Relaxed crystal structures

SrCu2O3 (Cmmm), relaxed in r2SCAN+U+rVV10:
{"group": "Cmmm", "cell": {"a": 3.918, "b": 11.56, "c": 3.449}, "sites": [["Sr", "2a", 0, 0, 0], ["Cu", "4j", 0, 0.3343, 0.5], ["O", "2c", 0.5, 0, 0.5], ["O", "4j", 0, 0.1699, 0.5]]}

Cu2TiO3 (Pmmn), relaxed in r2SCAN+U+rVV10:
{"group": "Pmmn", "origin": 2, "cell": {"a": 3.968, "b": 10.304, "c": 3.04}, "sites": [["Cu", "4e", 0.25, 0.5593, 0.2152], ["Ti", "2a", 0.25, 0.25, 0.5494], ["O", "2b", 0.25, 0.75, 0.3989], ["O", "4e", 0.25, 0.1253, 0.0956]]}

Cu2HfO3 (Pmmn), relaxed in r2SCAN+U+rVV10:
{"group": "Pmmn", "origin": 2, "cell": {"a": 4.241, "b": 10.205, "c": 3.243}, "sites": [["Cu", "4e", 0.25, 0.5631, 0.1995], ["Hf", "2a", 0.25, 0.25, 0.5742], ["O", "2b", 0.25, 0.75, 0.3923], ["O", "4e", 0.25, 0.1208, 0.0892]]}

PbCu2O3 (Pmmn), relaxed in r2SCAN+U+rVV10:
{"group": "Pmmn", "origin": 2, "cell": {"a": 3.916, "b": 11.379, "c": 3.801}, "sites": [["Cu", "4e", 0.25, 0.5859, 0.0248], ["Pb", "2a", 0.25, 0.25, 0.523], ["O", "2b", 0.25, 0.75, 0.1325], ["O", "4e", 0.25, 0.0785, -0.0648]]}

Cu2SiO3 (Pmmn), relaxed in r2SCAN+U+rVV10:
{"group": "Pmmn", "origin": 2, "cell": {"a": 2.85, "b": 10.24, "c": 4.285}, "sites": [["Cu", "4e", 0.25, 0.5543, 0.2849], ["Si", "2a", 0.25, 0.25, 0.2609], ["O", "2b", 0.25, 0.75, 0.5181], ["O", "4e", 0.25, 0.1182, 0.0635]]}

Cu2SiO3 (Pmmn), relaxed in r2SCAN:
{"group": "Pmmn", "origin": 2, "cell": {"a": 2.845, "b": 10.238, "c": 4.316}, "sites": [["Cu", "4e", 0.25, 0.5503, 0.2891], ["Si", "2a", 0.25, 0.25, 0.2447], ["O", "2b", 0.25, 0.75, 0.5369], ["O", "4e", 0.25, 0.1183, 0.0455]]}

Cu2GeO3 (Pmmn), relaxed in r2SCAN+U+rVV10:
{"group": "Pmmn", "origin": 2, "cell": {"a": 3.012, "b": 10.524, "c": 4.245}, "sites": [["Cu", "4e", 0.25, 0.5543, 0.288], ["Ge", "2a", 0.25, 0.25, 0.2622], ["O", "2b", 0.25, 0.75, 0.4896], ["O", "4e", 0.25, 0.1104, 0.0531]]}

Cu2TiO3 (Pmmn), relaxed in r2SCAN+U+rVV10:
{"group": "Pmmn", "origin": 2, "cell": {"a": 3.377, "b": 9.802, "c": 4.375}, "sites": [["Cu", "4e", 0.25, 0.5715, 0.2472], ["Ti", "2a", 0.25, 0.25, 0.3271], ["O", "2b", 0.25, 0.75, 0.4597], ["O", "4e", 0.25, 0.1097, 0.0748]]}

Cu2AlO3 (Pmmn), relaxed in r2SCAN+U+rVV10:
{"group": "Pmmn", "origin": 2, "cell": {"a": 3.096, "b": 9.988, "c": 4.15}, "sites": [["Cu", "4e", 0.25, 0.5654, 0.2582], ["Al", "2a", 0.25, 0.25, 0.3082], ["O", "2b", 0.25, 0.75, 0.464], ["O", "4e", 0.25, 0.1079, 0.0739]]}

Cu2BeO3 (Pmmn), relaxed in r2SCAN+U+rVV10:
{"group": "Pmmn", "origin": 2, "cell": {"a": 3.094, "b": 9.652, "c": 3.816}, "sites": [["Cu", "4e", 0.25, 0.5798, 0.2369], ["Be", "2a", 0.25, 0.25, 0.3056], ["O", "2b", 0.25, 0.75, 0.4725], ["O", "4e", 0.25, 0.1079, 0.0946]]}
